Relaxed structures: amorphous Fe64P20Ta16

A learned potential made each cell by melting and quenching, and DFT then relaxed it at 0 K.

A cell of the glass, with its volume free (Fe64P20Ta16), relaxed in r2SCAN:
100
Lattice="10.8408 0 0 0 10.8408 0 0 0 10.8408" pbc="T T T"
Fe 5.477 8.771 0.013
Fe 2.083 5.477 0.077
P 10.807 6.542 0.206
P 0.453 2.031 0.271
P 4.051 7.134 0.273
Fe 5.898 1.12 0.556
Fe 6.669 3.884 0.711
Fe 9.264 2.831 0.941
P 7.424 8.112 0.913
Fe 4.015 10.417 0.927
P 8.125 0.961 1.072
Ta 8.569 5.837 1.204
Ta 2.007 8.126 1.233
Fe 2.307 1.32 1.597
Fe 0.404 10.43 1.611
Fe 5.944 6.494 1.658
Fe 8.85 9.604 1.737
Ta 4.449 3.05 1.752
Fe 10.748 4.845 1.992
Fe 2.099 3.999 2.121
Fe 3.597 5.84 2.148
Fe 10.313 7.672 2.273
Fe 6.911 2.215 2.468
Fe 0.332 2.4 2.567
Fe 6.687 10.398 2.563
P 2.527 10.171 2.708
Ta 4.562 8.598 2.809
P 1.291 6.311 2.895
Fe 4.582 0.571 3.129
Fe 9.215 0.879 3.066
Fe 7.715 7.762 3.208
Fe 9.098 3.542 3.271
Ta 6.811 4.696 3.568
P 10.022 9.561 3.632
Fe 9.549 5.904 3.797
P 5.037 6.366 3.848
Fe 0.802 0.316 3.909
Fe 1.225 8.558 3.862
Ta 2.622 2.091 4.049
P 5.244 2.587 4.119
Fe 2.818 6.855 4.345
Fe 3.857 4.419 4.363
Ta 0.861 4.386 4.577
Fe 8.103 10.137 4.722
Fe 10.324 2.054 4.818
P 5.64 10.011 4.756
Ta 7.601 1.938 4.886
Fe 2.966 9.922 4.957
P 7.794 6.434 5.169
Fe 9.446 7.945 5.176
Fe 4.573 7.963 5.421
Fe 0.638 6.677 5.463
Fe 4.312 0.96 5.802
Fe 0.264 9.644 5.913
Fe 5.846 5.822 6.045
Fe 6.841 8.439 6.038
Ta 8.951 4.432 6.107
Fe 1.355 1.064 6.23
Fe 2.557 3.165 6.405
Ta 5.255 3.307 6.54
Fe 3.401 5.546 6.497
P 0.239 3.088 6.691
Fe 6.906 0.14 6.885
Ta 2.269 7.958 6.917
Ta 9.571 1.049 7.081
Fe 8.869 9.247 7.112
Fe 4.744 9.792 7.082
P 2.514 10.414 7.231
P 7.56 2.549 7.284
Fe 7.943 6.861 7.526
Fe 10.435 7.462 7.459
Ta 1.006 5.215 7.831
Fe 5.055 7.476 7.751
Fe 3.532 1.468 8.106
Fe 0.361 9.992 8.24
P 5.089 5.213 8.278
Fe 7.108 4.363 8.397
Fe 9.674 3.349 8.516
Fe 1.069 2.207 8.641
Fe 3.188 4.01 8.597
Fe 6.725 8.916 8.601
P 8.371 10.558 8.827
Fe 9.489 5.819 9.043
Fe 3.243 6.449 8.987
Fe 5.61 0.289 9.083
Fe 1.084 7.473 9.308
Ta 3.281 9.268 9.376
Fe 7.745 1.896 9.536
Fe 5.301 2.907 9.53
Ta 6.682 6.458 9.874
Ta 9.255 8.301 9.867
Fe 1.8 0.513 10.16
P 8.407 4.207 10.178
Fe 9.889 0.364 10.442
P 3.857 1.328 10.41
P 0.724 9.438 10.403
Fe 0.033 4.196 10.489
Fe 2.47 3.085 10.583
Fe 7.356 10.173 10.724
Fe 4.462 4.879 10.798

A cell of the glass, with its volume free (Fe64P20Ta16), relaxed in r2SCAN:
100
Lattice="10.8402 0 0 0 10.8402 0 0 0 10.8402" pbc="T T T"
P 3.29 1.56 0.031
Fe 8.541 5.011 0.045
Fe 0.089 5.465 0.133
Fe 8.506 9.092 0.197
Fe 10.341 2.956 0.617
Fe 9.422 0.629 0.839
Fe 6.142 9.6 0.767
P 2.227 9.383 0.872
Fe 7.741 2.781 1.138
Fe 4.221 5.67 1.217
Ta 1.245 1.004 1.434
Ta 7.17 6.974 1.499
Fe 1.678 4.087 1.716
Fe 10.676 9.326 1.689
Ta 1.54 7.03 1.812
Fe 9.753 6.985 1.767
Ta 4.035 0.162 1.86
Fe 5.17 2.953 1.86
Fe 6.94 0.833 2.171
Fe 6.749 4.675 2.258
Ta 4.26 8.121 2.277
Ta 9.478 4.369 2.408
Fe 8.403 9.24 2.626
P 3.074 2.543 2.802
Fe 2.018 9.497 3.047
P 5.938 9.875 3.048
Fe 9.37 1.463 3.146
P 5.304 6.108 3.238
Fe 0.674 2.759 3.466
Fe 3.009 5.442 3.475
P 0.398 0.07 3.564
Fe 7.367 2.9 3.691
Fe 0.512 5.583 3.885
Fe 2.463 0.713 4.024
Fe 10.786 8.192 3.99
P 2.342 7.636 4.127
Ta 5.047 1.466 4.235
Ta 8.808 6.418 4.17
Fe 6.418 8.017 4.191
Fe 7.365 0.143 4.509
Fe 4.764 4.108 4.567
Fe 4.189 9.711 4.641
Fe 9.665 3.621 4.875
Fe 6.66 5.464 4.85
P 8.456 8.705 4.884
Fe 2.639 2.924 4.978
Fe 9.81 10.358 4.99
Ta 4.388 7.117 5.522
Fe 0.529 1.372 5.666
Fe 8.811 1.558 5.725
P 0.852 4.147 5.832
Ta 1.659 9.421 5.922
Fe 1.435 6.625 5.955
Fe 6.835 2.823 6.063
Fe 3.112 0.733 6.225
P 8.142 4.681 6.196
P 6.059 9.033 6.335
Fe 3.132 4.924 6.36
Fe 10.049 8.061 6.397
Fe 4.479 2.719 6.542
Fe 10.114 5.696 6.516
Fe 5.778 0.559 6.66
Fe 8.071 10.052 6.799
Ta 7.608 7.135 6.921
P 10.335 10.219 7.141
Fe 4.162 9.597 7.206
Fe 1.952 2.741 7.314
Fe 10.138 3.024 7.339
Ta 5.654 5.075 7.326
P 7.705 1.34 7.71
Fe 2.918 7.458 7.734
Fe 1.009 0.697 8.05
Fe 5.257 7.558 8.096
Ta 1.353 5.226 8.337
Fe 0.645 7.932 8.32
P 3.683 3.773 8.37
Fe 7.993 4.601 8.427
Fe 6.021 2.635 8.542
P 2.328 9.697 8.491
Ta 3.873 1.096 8.581
Fe 9.127 8.676 8.684
Fe 9.713 6.305 8.796
Ta 6.498 9.719 8.933
Fe 9.204 0.198 8.999
Fe 4.038 5.856 9.267
P 10.086 4.065 9.4
Fe 7.402 6.997 9.616
Fe 8.262 2.494 9.666
Fe 1.603 2.828 9.826
P 0.071 1.176 10.032
Fe 2.545 7.676 10.124
Fe 4.094 9.652 10.155
Fe 0.434 9.757 10.186
Fe 3.841 3.665 10.54
Ta 6.16 4.555 10.477
P 10.282 7.705 10.517
Fe 5.204 7.518 10.565
P 7.5 0.405 10.667
Fe 5.639 1.605 10.736
P 2.328 5.429 10.777

A cell of the glass, with its volume free (Fe64P20Ta16), relaxed in r2SCAN:
100
Lattice="10.8409 0 0 0 10.8409 0 0 0 10.8409" pbc="T T T"
Ta 3.586 0.827 0.348
Fe 8.165 4.854 0.28
Fe 1.242 2.052 0.384
Fe 10.292 3.58 0.381
Fe 5.233 7.972 0.428
Fe 6.397 1.177 0.597
Fe 7.766 7.175 0.617
Fe 2.654 6.612 0.805
Fe 7.525 9.594 0.844
Ta 9.16 1.041 1.189
Ta 5.768 5.569 1.406
Fe 9.808 9.209 1.436
P 7.205 3.138 1.45
Ta 10.279 6.402 1.473
P 5.501 10.174 1.591
P 1.109 8.35 1.732
Fe 3.41 9.112 1.727
Fe 5.016 2.841 1.869
Fe 1.346 4.455 1.923
P 1.984 0.507 2.282
Fe 2.78 2.597 2.383
P 4.182 7.052 2.518
P 8.33 7.991 2.596
Fe 0.396 2.314 2.704
Ta 9.122 3.982 2.77
Fe 3.753 4.767 2.923
Fe 6.055 8.357 2.888
Fe 7.631 5.96 3.086
Fe 10.703 10.721 3.213
Fe 6.992 1.852 3.328
Fe 2.057 6.772 3.348
Ta 4.357 0.271 3.502
Ta 7.868 10.267 3.535
P 9.255 1.66 3.687
P 0.298 5.388 3.722
Fe 1.909 9.574 3.663
Fe 6.162 4.042 3.804
Ta 10.46 8.041 3.911
P 4.236 2.676 4.231
Fe 3.881 8.44 4.246
Fe 2.138 3.992 4.488
Fe 5.376 6.356 4.491
Ta 1.823 1.258 4.787
Fe 10.687 3.344 4.949
Fe 7.789 7.549 4.968
Fe 9.461 5.693 5.053
Fe 8.208 2.977 5.437
P 7.333 5.213 5.388
P 1.79 8.082 5.412
Fe 5.868 1.51 5.47
Fe 9.823 0.8 5.621
P 3.701 5.29 5.594
Ta 5.874 9.146 5.563
P 8.884 9.447 5.654
Fe 0.578 9.929 5.68
Ta 1.117 5.791 6.235
Fe 3.356 9.986 6.152
Fe 5.57 3.92 6.321
Fe 7.612 0.241 6.449
Fe 3.632 7.349 6.401
Fe 10.271 8.006 6.459
Fe 3.712 1.741 6.685
P 1.654 3.068 6.664
Fe 5.95 6.425 6.949
Fe 9.658 4.315 7.01
Fe 10.602 2.202 7.279
Fe 1.433 0.502 7.372
Ta 8.607 6.469 7.39
Fe 7.562 8.722 7.514
Fe 5.567 10.754 7.517
Fe 8.172 2.03 7.678
Fe 3.214 4.368 7.704
Fe 9.933 10.315 7.766
Fe 1.803 8.802 7.884
Fe 7.441 4.229 8.306
P 0.127 7.129 8.299
Ta 4.728 8.369 8.337
P 5.245 4.568 8.572
Fe 3.468 10.725 8.624
Fe 0.908 4.014 8.794
Ta 5.347 1.976 8.862
Fe 2.221 6.406 8.914
Fe 2.365 2.09 8.96
P 9.49 3.499 9.044
Ta 7.769 0.058 9.299
Fe 6.761 6.329 9.376
Fe 10.39 1.455 9.534
Fe 9.739 5.771 9.634
Fe 9.075 8.169 9.614
P 6.845 8.562 9.715
Fe 1.37 10.622 9.769
Fe 4.346 6.16 9.853
Fe 5.326 10.25 10.131
Fe 7.972 2.459 10.212
Fe 2.954 8.747 10.241
Fe 0.586 8.172 10.3
P 10.019 10.186 10.294
Fe 5.88 3.786 10.554
P 1.037 5.29 10.683
Ta 3.297 3.875 10.764

A cell of the glass, with its volume free (Fe64P20Ta16), relaxed in r2SCAN:
100
Lattice="10.8397 0 0 0 10.8397 0 0 0 10.8397" pbc="T T T"
Fe 5.343 10.519 0.716
Fe 9.446 1.458 0.795
P 8.438 7.801 0.806
P 1.242 1.199 1.036
Ta 5.343 3.971 1.115
Ta 1.977 7.41 1.131
Fe 10.821 3.316 1.45
Fe 4.972 7.865 1.483
P 4.806 1.583 1.705
Ta 8.274 3.747 1.703
P 3.513 9.53 1.741
P 1.458 5.034 1.817
Fe 1.272 9.859 1.787
Fe 6.953 9.054 1.911
Fe 7.113 1.03 1.955
Ta 10.047 6.14 2.037
Fe 7.052 6.333 1.979
Ta 9.556 9.938 1.999
Ta 2.68 2.959 2.165
Fe 3.844 5.813 2.338
Fe 0.572 1.23 3.168
Fe 2.986 0.403 3.259
Fe 0.321 8.223 3.304
Fe 3.067 8.086 3.385
Fe 9.034 1.768 3.501
Fe 5.949 4.95 3.561
Ta 5.359 10.125 3.649
Fe 5.455 7.428 3.734
P 7.749 10.528 3.712
Fe 4.992 2.336 3.763
Fe 10.609 3.714 3.803
P 7.094 3.004 3.941
Fe 8.339 5.007 3.989
Ta 8.156 7.991 3.987
P 3.889 4.243 4.204
Ta 1.66 5.608 4.279
P 10.065 6.436 4.445
Fe 1.287 10.066 4.547
Fe 9.782 10.404 4.476
Fe 2.406 2.362 4.778
P 1.837 7.952 5.208
P 4.322 0.958 5.307
Fe 3.701 9.25 5.396
Fe 0.128 1.667 5.517
Fe 6.938 6.032 5.593
Fe 4.245 6.441 5.697
Fe 6.647 1.462 5.787
Fe 8.496 3.356 5.824
Fe 10.341 8.197 5.864
Fe 5.932 8.27 5.895
P 0.787 3.834 5.956
Fe 7.785 9.924 5.976
Ta 5.62 3.986 6.312
Fe 3.046 4.238 6.301
Fe 2.487 0.291 6.445
Fe 10.074 5.415 6.38
P 10.654 10.345 6.399
Fe 8.919 1.043 6.782
Fe 8.289 7.56 6.849
Fe 1.853 6.582 6.92
Fe 5.268 10.462 6.864
Fe 1.443 9.04 7.247
Fe 1.886 2.354 7.346
Fe 10.125 2.941 7.66
Fe 4.724 1.87 7.797
Fe 5.928 6.69 7.937
Ta 3.897 8.4 7.912
P 6.834 8.95 7.918
Ta 7.951 5.178 8.023
Fe 3.798 5.596 8.033
Fe 0.4 0.615 8.145
Fe 7.351 2.664 8.108
Fe 1.457 4.717 8.243
Fe 9.345 9.621 8.214
Fe 7.045 0.38 8.292
Ta 10.481 7.185 8.418
P 3.253 3.393 8.786
P 10.229 4.802 8.813
Fe 2.652 0.284 8.939
Fe 5.373 4.129 9.058
P 9.246 1.198 9.22
Fe 2.052 7.037 9.334
Fe 8.132 7.746 9.346
P 4.868 0.018 9.356
P 1.409 9.18 9.513
Ta 1.007 2.569 9.886
Fe 5.909 8.56 10.019
Fe 9.287 3.308 10.077
P 7.221 3.987 10.25
Ta 4.325 6.525 10.309
Fe 3.534 9.111 10.327
Fe 6.455 1.769 10.428
Fe 10.83 10.677 10.438
Fe 3.862 1.997 10.486
Fe 6.699 6.163 10.468
Ta 8.01 10.195 10.532
Fe 0.589 5.466 10.569
Fe 9.008 5.728 10.59
Fe 2.862 4.583 10.765
Fe 10.511 8.249 10.808
